Relaxed structures from a DFT study of interstitial He at the intrinsic stacking fault on (111) in SiC (F-43m)

They can include metastable forms, forms that only their symmetry keeps from distorting, and reference structures, such as a clean host or a free molecule. Many lattices were held, and may come from another functional. Learned potentials proposed many of the starting structures, and made any amorphous part.

A periodic cell with the fault and a point defect at one site (132 C, 1 He and 132 Si atoms), relaxed in r2SCAN:
265
Lattice="9.2362 -5.3325 0 0 10.6651 0 0 0 27.6685" pbc="T T T"
C 4.618 -2.667 1.879
C 7.697 -2.667 1.879
C 0 -0.001 1.879
C 3.078 0 1.879
C 6.157 0 1.879
C 1.539 2.666 1.879
C 4.618 2.666 1.879
C 7.697 2.666 1.879
C 0 5.332 1.879
C 3.078 5.332 1.879
C 6.157 5.332 1.879
C 1.539 7.998 1.879
Si 6.157 -3.556 2.506
Si 1.539 -0.889 2.506
Si 4.618 -0.889 2.506
Si 7.697 -0.889 2.506
Si 0 1.777 2.506
Si 3.079 1.777 2.506
Si 6.157 1.777 2.506
Si 1.539 4.443 2.506
Si 4.618 4.443 2.505
Si 7.697 4.443 2.506
Si 0 7.109 2.506
Si 3.079 7.109 2.506
C 6.158 -3.556 4.392
C 1.54 -0.889 4.392
C 4.619 -0.889 4.392
C 7.697 -0.89 4.392
C 0 1.777 4.392
C 3.079 1.777 4.392
C 6.158 1.777 4.392
C 1.54 4.443 4.392
C 4.618 4.443 4.392
C 7.697 4.443 4.392
C 0.001 7.109 4.392
C 3.079 7.11 4.392
Si 7.697 -4.444 5.019
Si 3.079 -1.778 5.019
Si 6.158 -1.778 5.018
Si 1.54 0.888 5.019
Si 4.619 0.888 5.019
Si 7.698 0.888 5.018
Si 0.001 3.554 5.019
Si 3.079 3.555 5.019
Si 6.158 3.554 5.019
Si 1.54 6.221 5.019
Si 4.618 6.22 5.018
Si 0 8.887 5.018
C 7.698 -4.444 6.905
C 3.079 -1.778 6.904
C 6.158 -1.778 6.904
C 1.54 0.889 6.905
C 4.619 0.888 6.905
C 7.698 0.888 6.904
C 0.001 3.555 6.905
C 3.079 3.555 6.905
C 6.158 3.554 6.905
C 1.54 6.221 6.905
C 4.618 6.221 6.904
C 0.001 8.888 6.904
Si 4.619 -2.667 7.53
Si 7.698 -2.667 7.532
Si 0.001 0 7.532
Si 3.079 0 7.532
Si 6.158 0 7.531
Si 1.54 2.666 7.533
Si 4.618 2.666 7.532
Si 7.698 2.666 7.53
Si 0.001 5.332 7.532
Si 3.079 5.332 7.532
Si 6.158 5.332 7.531
Si 1.54 7.999 7.531
C 4.619 -2.667 9.416
C 7.697 -2.667 9.418
C 0.001 0 9.418
C 3.079 0 9.418
C 6.158 0 9.417
C 1.54 2.666 9.42
C 4.619 2.666 9.418
C 7.698 2.666 9.416
C 0.001 5.332 9.418
C 3.079 5.332 9.418
C 6.158 5.332 9.417
C 1.54 7.998 9.417
Si 6.157 -3.555 10.043
Si 1.54 -0.89 10.044
Si 4.619 -0.89 10.042
Si 7.697 -0.889 10.044
Si 0.001 1.777 10.046
Si 3.079 1.777 10.046
Si 6.159 1.777 10.042
Si 1.54 4.444 10.046
Si 4.62 4.444 10.044
Si 7.697 4.443 10.042
Si 0 7.11 10.042
Si 3.08 7.11 10.042
C 6.156 -3.555 11.928
C 4.62 -0.891 11.927
C 7.697 -0.888 11.929
C 0 1.777 11.933
C 3.081 1.776 11.933
C 6.16 1.778 11.927
C 1.54 4.445 11.933
C 4.62 4.444 11.928
C 7.697 4.442 11.927
C 0 7.111 11.928
C 3.081 7.111 11.928
C 1.54 9.775 11.929
Si 3.08 -1.777 12.561
Si 6.159 -1.778 12.561
Si 9.234 -1.776 12.564
Si 1.54 0.885 12.564
Si 4.624 0.886 12.555
Si 7.699 0.889 12.561
Si 3.083 3.556 12.564
Si 6.158 3.554 12.561
Si 1.54 6.227 12.556
Si 4.618 6.221 12.562
Si 7.693 6.218 12.555
Si 0 8.888 12.561
C 4.639 0.877 14.444
C 1.54 6.244 14.445
C 7.678 6.209 14.444
C 3.082 -1.775 14.453
C 6.159 -1.782 14.453
C 9.231 -1.775 14.452
C 1.54 0.882 14.453
C 7.701 0.889 14.453
C 3.085 3.558 14.452
C 6.157 3.551 14.453
C 9.234 3.557 14.453
C 4.615 6.222 14.454
Si 9.198 -3.578 15.07
Si 1.54 -0.89 15.084
Si 4.623 -0.894 15.087
Si 7.697 -0.889 15.084
Si 3.118 1.755 15.07
Si 6.165 1.776 15.087
Si 9.235 1.784 15.087
Si 4.619 4.443 15.085
Si 7.693 4.438 15.087
Si 1.54 4.487 15.07
Si 3.082 7.117 15.087
Si 6.152 7.108 15.087
He 1.54 2.666 15.928
C 9.212 -3.57 16.985
C 4.621 -0.892 16.979
C 7.692 -0.886 16.978
C 3.105 1.762 16.985
C 6.161 1.776 16.979
C 4.624 4.446 16.978
C 7.695 4.441 16.979
C 1.54 4.473 16.985
C 0 7.113 16.979
C 3.081 7.113 16.979
C 6.156 7.109 16.979
C 1.54 9.769 16.978
Si 3.081 -1.778 17.606
Si 6.158 -1.78 17.606
Si 9.226 -1.772 17.611
Si 1.54 0.875 17.611
Si 4.629 0.882 17.614
Si 7.699 0.89 17.606
Si 3.09 3.561 17.611
Si 6.159 3.553 17.606
Si 9.235 3.555 17.606
Si 1.54 6.232 17.614
Si 4.618 6.222 17.605
Si 7.688 6.215 17.614
C 3.079 -1.777 19.493
C 6.158 -1.779 19.493
C 1.54 0.887 19.494
C 4.623 0.886 19.498
C 7.698 0.888 19.492
C -0.001 3.555 19.495
C 3.08 3.555 19.494
C 6.158 3.554 19.492
C 1.54 6.226 19.498
C 4.618 6.221 19.492
C 7.693 6.218 19.498
C 0 8.888 19.493
Si 4.618 -2.667 20.12
Si 7.696 -2.668 20.121
Si 3.081 -0.001 20.122
Si 6.161 -0.002 20.123
Si 1.54 2.666 20.119
Si 4.62 2.665 20.122
Si 7.697 2.665 20.12
Si 0.001 5.334 20.122
Si 3.079 5.334 20.121
Si 6.155 5.331 20.123
Si 9.235 5.332 20.122
Si 1.54 8.001 20.123
C 4.618 -2.667 22.007
C 7.697 -2.667 22.007
C 0 -0.001 22.008
C 3.079 -0.001 22.008
C 6.159 -0.002 22.008
C 1.539 2.665 22.005
C 4.618 2.666 22.007
C 7.697 2.665 22.007
C 0 5.332 22.007
C 3.079 5.332 22.007
C 6.156 5.331 22.009
C 1.539 8 22.009
Si 1.54 -0.889 22.635
Si 4.619 -0.89 22.634
Si 7.698 -0.89 22.635
Si 0 1.777 22.634
Si 3.079 1.777 22.634
Si 6.158 1.777 22.634
Si 1.539 4.443 22.634
Si 4.618 4.443 22.635
Si 7.696 4.443 22.634
Si 0 7.11 22.634
Si 3.078 7.11 22.634
Si 6.157 7.109 22.634
C 1.539 -0.889 24.521
C 4.618 -0.89 24.521
C 7.697 -0.89 24.521
C 0 1.777 24.52
C 3.078 1.777 24.52
C 6.157 1.777 24.52
C 1.539 4.443 24.52
C 4.617 4.443 24.521
C 7.696 4.443 24.521
C 0 7.109 24.521
C 3.078 7.109 24.521
C 6.157 7.109 24.52
Si 3.078 -1.778 25.148
Si 6.157 -1.778 25.148
Si 1.539 0.888 25.148
Si 4.618 0.888 25.147
Si 7.696 0.888 25.147
Si 0 3.554 25.148
Si 3.078 3.554 25.148
Si 6.157 3.554 25.148
Si 1.539 6.22 25.147
Si 4.618 6.22 25.148
Si 7.696 6.22 25.147
Si -0.001 8.887 25.148
C 3.078 -1.778 27.034
C 6.157 -1.778 27.034
C 1.539 0.888 27.034
C 4.618 0.888 27.034
C 7.696 0.888 27.034
C 0 3.554 27.034
C 3.078 3.554 27.034
C 6.157 3.554 27.034
C 1.539 6.22 27.034
C 4.618 6.221 27.034
C 7.696 6.221 27.034
C -0.001 8.887 27.034
Si 7.696 -2.667 27.661
Si 3.078 -0.001 27.661
Si 6.157 -0.001 27.661
Si 1.539 2.665 27.661
Si 4.618 2.665 27.661
Si 7.696 2.665 27.661
Si -0.001 5.332 27.661
Si 3.078 5.332 27.661
Si 6.157 5.332 27.661
Si 1.539 7.998 27.661
Si 4.618 7.998 27.661
Si -0.001 10.664 27.661

A periodic cell with the fault and a point defect at one site (132 C, 1 He and 132 Si atoms), relaxed in r2SCAN:
265
Lattice="9.2362 -5.3325 0 0 10.6651 0 0 0 27.6685" pbc="T T T"
C 4.619 -2.667 1.878
C 7.697 -2.667 1.878
C 0.001 0 1.878
C 3.079 0 1.878
C 6.158 0 1.878
C 1.54 2.666 1.877
C 4.619 2.666 1.878
C 7.697 2.666 1.878
C 0 5.332 1.878
C 3.079 5.332 1.878
C 6.158 5.332 1.878
C 1.54 7.998 1.878
Si 6.158 -3.555 2.505
Si 1.54 -0.889 2.505
Si 4.619 -0.889 2.505
Si 7.697 -0.889 2.505
Si 0.001 1.777 2.505
Si 3.079 1.777 2.505
Si 6.158 1.777 2.505
Si 1.54 4.443 2.505
Si 4.619 4.443 2.505
Si 7.697 4.443 2.505
Si 0 7.11 2.505
Si 3.079 7.11 2.505
C 6.159 -3.555 4.391
C 1.54 -0.889 4.391
C 4.619 -0.889 4.391
C 7.698 -0.889 4.391
C 0.001 1.777 4.391
C 3.08 1.777 4.391
C 6.158 1.777 4.391
C 1.54 4.443 4.391
C 4.619 4.443 4.391
C 7.698 4.443 4.391
C 0.001 7.11 4.391
C 3.08 7.11 4.391
Si 7.698 -4.444 5.017
Si 3.08 -1.778 5.018
Si 6.158 -1.778 5.018
Si 1.54 0.889 5.018
Si 4.619 0.889 5.017
Si 7.698 0.888 5.018
Si 0.001 3.555 5.018
Si 3.079 3.555 5.018
Si 6.158 3.555 5.018
Si 1.54 6.22 5.017
Si 4.619 6.221 5.018
Si 0.001 8.887 5.018
C 7.699 -4.443 6.903
C 3.079 -1.778 6.904
C 6.158 -1.777 6.904
C 1.54 0.889 6.904
C 4.618 0.889 6.903
C 7.697 0.889 6.904
C 0.001 3.555 6.904
C 3.079 3.555 6.904
C 6.159 3.555 6.904
C 1.54 6.22 6.903
C 4.619 6.221 6.904
C 0.001 8.887 6.904
Si 4.619 -2.666 7.531
Si 7.698 -2.666 7.53
Si 0.001 0 7.53
Si 3.079 0 7.53
Si 6.157 0.001 7.529
Si 1.54 2.666 7.533
Si 4.619 2.667 7.53
Si 7.698 2.666 7.531
Si 0 5.332 7.53
Si 3.08 5.332 7.53
Si 6.16 5.334 7.529
Si 1.54 7.997 7.529
C 4.619 -2.666 9.418
C 7.697 -2.665 9.416
C 0.002 -0.001 9.417
C 3.078 -0.001 9.416
C 6.154 0.002 9.415
C 9.235 0 9.417
C 1.54 2.666 9.42
C 4.62 2.668 9.416
C 7.697 2.666 9.418
C 3.081 5.333 9.417
C 6.162 5.335 9.415
C 1.54 7.994 9.415
Si 6.159 -3.553 10.044
Si 9.235 -3.556 10.046
Si 4.617 -0.889 10.044
Si 7.692 -0.886 10.037
Si 3.081 1.777 10.045
Si 6.157 1.779 10.044
Si 1.54 4.446 10.046
Si 4.624 4.447 10.037
Si 7.699 4.444 10.044
Si -0.001 7.109 10.044
Si 3.08 7.109 10.044
Si 1.54 9.77 10.037
C 6.159 -3.551 11.931
C 9.231 -3.558 11.929
C 4.615 -0.89 11.931
C 7.678 -0.877 11.921
C 3.085 1.774 11.929
C 6.157 1.781 11.931
C 9.234 1.776 11.931
C 7.7 4.443 11.931
C 1.54 4.451 11.929
C 4.638 4.455 11.921
C 3.082 7.108 11.931
C 1.54 9.754 11.921
Si 9.198 -1.755 12.548
Si 1.54 0.845 12.548
Si 3.118 3.577 12.548
Si 7.696 -4.444 12.562
Si 6.151 -1.776 12.565
Si 4.62 0.888 12.562
Si 7.693 0.894 12.565
Si 9.234 3.549 12.565
Si 6.165 3.556 12.565
Si 1.54 6.223 12.562
Si 4.623 6.227 12.565
Si 3.082 8.881 12.565
He 1.54 2.666 13.401
C 6.155 -1.776 14.456
C 9.211 -1.763 14.463
C 1.54 0.859 14.463
C 4.624 0.886 14.455
C 7.695 0.891 14.456
C 3.104 3.57 14.463
C 6.161 3.556 14.456
C 1.54 6.228 14.455
C 4.621 6.223 14.456
C 7.692 6.218 14.455
C 0 8.884 14.456
C 3.08 8.884 14.456
Si 6.157 -3.553 15.088
Si 9.226 -3.561 15.093
Si 4.617 -0.89 15.088
Si 7.687 -0.883 15.096
Si 3.09 1.772 15.093
Si 6.159 1.78 15.088
Si 9.235 1.777 15.088
Si 4.628 4.449 15.096
Si 7.699 4.442 15.088
Si 1.54 4.456 15.093
Si 3.081 7.11 15.088
Si 1.54 9.765 15.096
C 6.158 -3.554 16.98
C 4.617 -0.889 16.98
C 7.693 -0.886 16.985
C 0 1.777 16.982
C 3.08 1.777 16.981
C 6.157 1.779 16.98
C 1.54 4.445 16.981
C 4.623 4.446 16.985
C 7.699 4.443 16.98
C -0.001 7.109 16.98
C 3.08 7.109 16.98
C 1.54 9.771 16.985
Si 7.697 -4.444 17.607
Si 6.156 -1.777 17.609
Si 9.235 -1.776 17.606
Si 1.54 0.887 17.606
Si 4.619 0.888 17.607
Si 7.696 0.89 17.609
Si 3.081 3.556 17.606
Si 6.16 3.556 17.609
Si 1.54 6.222 17.607
Si 4.62 6.222 17.609
Si 0 8.886 17.609
Si 3.079 8.886 17.609
C 7.697 -4.444 19.493
C 3.08 -1.778 19.494
C 6.157 -1.778 19.494
C 1.54 0.888 19.492
C 4.619 0.888 19.493
C 7.697 0.889 19.494
C 0 3.555 19.492
C 3.079 3.555 19.492
C 6.158 3.555 19.494
C 1.54 6.221 19.493
C 4.619 6.222 19.494
C 0 8.887 19.494
Si 4.618 -2.667 20.122
Si 7.697 -2.667 20.12
Si 0 0 20.12
Si 3.079 -0.001 20.12
Si 6.158 0 20.121
Si 1.54 2.666 20.119
Si 4.619 2.666 20.12
Si 7.697 2.666 20.122
Si 0 5.332 20.12
Si 3.079 5.332 20.12
Si 6.158 5.332 20.121
Si 1.54 7.998 20.121
C 4.618 -2.667 22.007
C 7.697 -2.667 22.006
C 0 -0.001 22.006
C 3.079 0 22.006
C 6.158 0 22.007
C 1.539 2.666 22.005
C 4.618 2.666 22.006
C 7.697 2.666 22.007
C 0 5.332 22.006
C 3.079 5.332 22.006
C 6.158 5.332 22.007
C 1.54 7.998 22.007
Si 6.158 -3.555 22.634
Si 1.54 -0.889 22.633
Si 4.618 -0.889 22.634
Si 7.697 -0.889 22.633
Si 0 1.777 22.633
Si 3.079 1.777 22.633
Si 6.158 1.777 22.634
Si 1.54 4.443 22.633
Si 4.618 4.443 22.633
Si 7.697 4.443 22.634
Si 0 7.109 22.634
Si 3.079 7.11 22.634
C 6.158 -3.556 24.52
C 1.539 -0.889 24.519
C 4.618 -0.889 24.52
C 7.697 -0.889 24.52
C 0 1.777 24.519
C 3.079 1.777 24.519
C 6.157 1.777 24.52
C 1.539 4.443 24.519
C 4.618 4.443 24.52
C 7.697 4.443 24.52
C 0 7.109 24.52
C 3.079 7.109 24.52
Si 7.697 -4.444 25.147
Si 3.079 -1.778 25.147
Si 6.158 -1.778 25.147
Si 1.54 0.888 25.146
Si 4.618 0.888 25.147
Si 7.697 0.888 25.147
Si 0 3.554 25.147
Si 3.079 3.554 25.146
Si 6.158 3.555 25.147
Si 1.54 6.221 25.147
Si 4.618 6.221 25.147
Si 0 8.887 25.147
C 7.697 -4.444 27.033
C 3.079 -1.778 27.033
C 6.158 -1.778 27.033
C 1.54 0.888 27.033
C 4.618 0.888 27.033
C 7.697 0.888 27.033
C 0 3.554 27.033
C 3.079 3.555 27.033
C 6.158 3.555 27.033
C 1.539 6.221 27.033
C 4.618 6.221 27.033
C 0 8.887 27.033
Si 4.618 -2.667 27.66
Si 7.697 -2.667 27.66
Si 0 -0.001 27.66
Si 3.079 -0.001 27.66
Si 6.158 -0.001 27.66
Si 1.54 2.666 27.66
Si 4.618 2.666 27.66
Si 7.697 2.666 27.66
Si 0 5.332 27.66
Si 3.079 5.332 27.66
Si 6.158 5.332 27.66
Si 1.54 7.998 27.66

A periodic cell with the fault and a point defect at one site (132 C, 1 He and 132 Si atoms), relaxed in r2SCAN:
265
Lattice="9.2362 -5.3325 0 0 10.6651 0 0 0 27.6685" pbc="T T T"
He 3.079 1.778 0.623
C 7.694 -2.665 1.878
C 0.001 0.001 1.879
C 3.079 -0.015 1.889
C 6.157 0.001 1.879
C 9.234 0.002 1.878
C 1.527 2.674 1.889
C 4.631 2.674 1.889
C 7.7 2.667 1.878
C 3.079 5.331 1.879
C 6.16 5.335 1.878
C 1.539 7.996 1.878
C 4.619 7.996 1.878
Si 6.158 -3.555 2.507
Si 9.233 -3.553 2.509
Si 4.618 -0.893 2.509
Si 7.695 -0.887 2.506
Si 6.161 1.78 2.51
Si 1.536 4.446 2.509
Si 4.622 4.446 2.51
Si 7.699 4.445 2.506
Si 0 7.11 2.507
Si 3.079 7.108 2.506
Si 1.54 9.773 2.51
Si 3.079 1.778 2.564
C 6.158 -3.555 4.394
C 9.235 -3.556 4.398
C 4.62 -0.889 4.398
C 7.698 -0.889 4.394
C 3.079 1.778 4.423
C 6.159 1.776 4.398
C 1.54 4.446 4.398
C 4.618 4.446 4.398
C 7.696 4.443 4.394
C 0 7.11 4.394
C 3.079 7.111 4.394
C 1.538 9.776 4.398
Si 3.079 -1.777 5.023
Si 6.159 -1.778 5.023
Si 1.534 0.886 5.031
Si 4.624 0.885 5.031
Si 7.698 0.888 5.023
Si 0 3.555 5.023
Si 3.079 3.562 5.031
Si 6.157 3.555 5.023
Si 9.235 3.555 5.023
Si 1.54 6.223 5.023
Si 4.618 6.223 5.023
Si 7.696 6.22 5.023
C 7.696 -4.444 6.91
C 3.079 -1.777 6.909
C 6.158 -1.778 6.909
C 1.538 0.888 6.914
C 4.62 0.888 6.914
C 7.698 0.888 6.91
C 0 3.555 6.909
C 3.079 3.557 6.914
C 6.157 3.555 6.91
C 9.235 3.555 6.91
C 1.539 6.222 6.91
C 4.618 6.222 6.91
Si 4.618 -2.666 7.536
Si 7.697 -2.667 7.536
Si 3.079 -0.001 7.538
Si 6.159 -0.001 7.538
Si 1.539 2.667 7.538
Si 4.619 2.667 7.538
Si 7.697 2.666 7.536
Si 0 5.333 7.536
Si 3.079 5.335 7.538
Si 6.157 5.333 7.536
Si 9.234 5.332 7.538
Si 1.539 7.999 7.536
C 4.618 -2.666 9.422
C 7.697 -2.666 9.422
C -0.001 0 9.424
C 3.078 0 9.423
C 6.158 0 9.424
C 1.539 2.666 9.423
C 4.618 2.667 9.423
C 7.696 2.666 9.423
C 0 5.333 9.422
C 3.079 5.333 9.424
C 6.157 5.333 9.423
C 1.539 7.999 9.422
Si 6.157 -3.555 10.049
Si 1.539 -0.889 10.049
Si 4.618 -0.889 10.049
Si 7.697 -0.889 10.049
Si 0 1.778 10.049
Si 3.079 1.778 10.049
Si 6.158 1.778 10.049
Si 1.539 4.444 10.049
Si 4.618 4.444 10.049
Si 7.696 4.444 10.049
Si 0 7.11 10.049
Si 3.078 7.111 10.049
C 6.157 -3.555 11.934
C 1.539 -0.889 11.934
C 4.618 -0.889 11.934
C 7.697 -0.889 11.934
C 0 1.778 11.934
C 3.078 1.778 11.934
C 6.157 1.778 11.934
C 1.539 4.444 11.934
C 4.618 4.444 11.934
C 7.696 4.444 11.934
C 0 7.11 11.934
C 3.078 7.11 11.934
Si 7.696 -4.444 12.566
Si 3.078 -1.777 12.566
Si 6.157 -1.777 12.566
Si 1.539 0.889 12.566
Si 4.618 0.889 12.566
Si 7.697 0.889 12.566
Si 0 3.555 12.566
Si 3.078 3.555 12.566
Si 6.157 3.555 12.566
Si 1.539 6.222 12.566
Si 4.618 6.222 12.566
Si 0 8.888 12.566
C 7.696 -4.444 14.456
C 3.078 -1.777 14.456
C 6.157 -1.777 14.456
C 1.539 0.889 14.456
C 4.618 0.889 14.456
C 7.696 0.889 14.456
C 0 3.555 14.456
C 3.078 3.555 14.456
C 6.157 3.555 14.456
C 1.539 6.222 14.456
C 4.618 6.222 14.456
C 0 8.888 14.456
Si 6.157 -3.555 15.086
Si 1.539 -0.889 15.086
Si 4.618 -0.889 15.086
Si 7.696 -0.889 15.086
Si 0 1.778 15.086
Si 3.078 1.778 15.086
Si 6.157 1.778 15.086
Si 1.539 4.444 15.086
Si 4.618 4.444 15.086
Si 7.696 4.444 15.086
Si -0.001 7.11 15.086
Si 3.078 7.11 15.086
C 6.157 -3.555 16.977
C 1.539 -0.889 16.977
C 4.618 -0.889 16.977
C 7.696 -0.889 16.977
C 0 1.778 16.977
C 3.078 1.778 16.977
C 6.157 1.778 16.977
C 1.539 4.444 16.977
C 4.618 4.444 16.977
C 7.696 4.444 16.977
C 0 7.11 16.977
C 3.078 7.11 16.977
Si 7.696 -4.444 17.603
Si 3.078 -1.777 17.603
Si 6.157 -1.777 17.603
Si 1.539 0.889 17.602
Si 4.618 0.889 17.602
Si 7.696 0.889 17.602
Si 0 3.555 17.603
Si 3.078 3.555 17.602
Si 6.157 3.555 17.603
Si 1.539 6.221 17.603
Si 4.618 6.221 17.603
Si 0 8.888 17.603
C 7.697 -4.444 19.488
C 3.078 -1.777 19.488
C 6.157 -1.777 19.487
C 1.539 0.889 19.487
C 4.618 0.889 19.487
C 7.696 0.889 19.487
C 0 3.555 19.488
C 3.078 3.555 19.487
C 6.157 3.555 19.488
C 1.539 6.221 19.488
C 4.618 6.221 19.487
C 0 8.888 19.488
Si 4.618 -2.666 20.115
Si 7.696 -2.666 20.115
Si 0 0 20.114
Si 3.078 0 20.115
Si 6.157 0 20.114
Si 1.539 2.666 20.115
Si 4.618 2.666 20.115
Si 7.697 2.667 20.115
Si -0.001 5.333 20.115
Si 3.078 5.332 20.114
Si 6.157 5.333 20.115
Si 1.539 7.999 20.115
C 4.618 -2.667 22.001
C 7.696 -2.665 22.001
C 0.001 0.001 22
C 3.079 0 22.001
C 6.156 0.001 22
C 9.235 0 22.001
C 1.539 2.666 22.001
C 4.618 2.666 22.001
C 7.697 2.667 22.001
C 3.079 5.331 22
C 6.158 5.333 22.001
C 1.539 7.998 22.001
Si 6.157 -3.555 22.628
Si 1.54 -0.889 22.627
Si 4.617 -0.889 22.627
Si 7.695 -0.887 22.627
Si -0.001 1.778 22.627
Si 3.079 1.778 22.63
Si 6.158 1.779 22.627
Si 1.538 4.444 22.627
Si 4.619 4.444 22.627
Si 7.699 4.445 22.627
Si 0 7.11 22.628
Si 3.079 7.108 22.627
C 6.158 -3.555 24.515
C 9.235 -3.553 24.513
C 4.617 -0.891 24.513
C 7.693 -0.886 24.513
C 3.079 1.778 24.516
C 6.159 1.78 24.513
C 1.537 4.444 24.513
C 4.621 4.444 24.513
C 7.701 4.446 24.513
C 0 7.11 24.515
C 3.079 7.105 24.513
C 1.541 9.774 24.513
Si 7.698 -4.442 25.142
Si 6.156 -1.778 25.142
Si 9.231 -1.774 25.134
Si 1.537 0.887 25.141
Si 4.621 0.887 25.141
Si 7.696 0.891 25.142
Si 3.079 3.558 25.141
Si 6.163 3.558 25.134
Si 1.538 6.22 25.142
Si 4.62 6.22 25.142
Si 0.002 8.887 25.143
Si 3.079 8.881 25.134
C 7.698 -4.44 27.03
C 6.154 -1.779 27.03
C 9.213 -1.764 27.021
C 1.528 0.882 27.021
C 4.63 0.882 27.021
C 7.696 0.893 27.03
C 3.079 3.568 27.021
C 6.181 3.569 27.021
C 1.536 6.219 27.03
C 4.621 6.219 27.03
C 0.004 8.886 27.03
C 3.079 8.86 27.021
Si 3.079 -0.054 27.64
Si 1.493 2.693 27.64
Si 4.665 2.694 27.64
Si 7.688 -2.665 27.66
Si 6.159 -0.001 27.657
Si 9.231 0.008 27.66
Si 7.706 2.667 27.66
Si 3.079 5.334 27.657
Si 6.163 5.34 27.66
Si 9.235 5.332 27.657
Si 1.535 7.991 27.66
Si 4.622 7.991 27.66
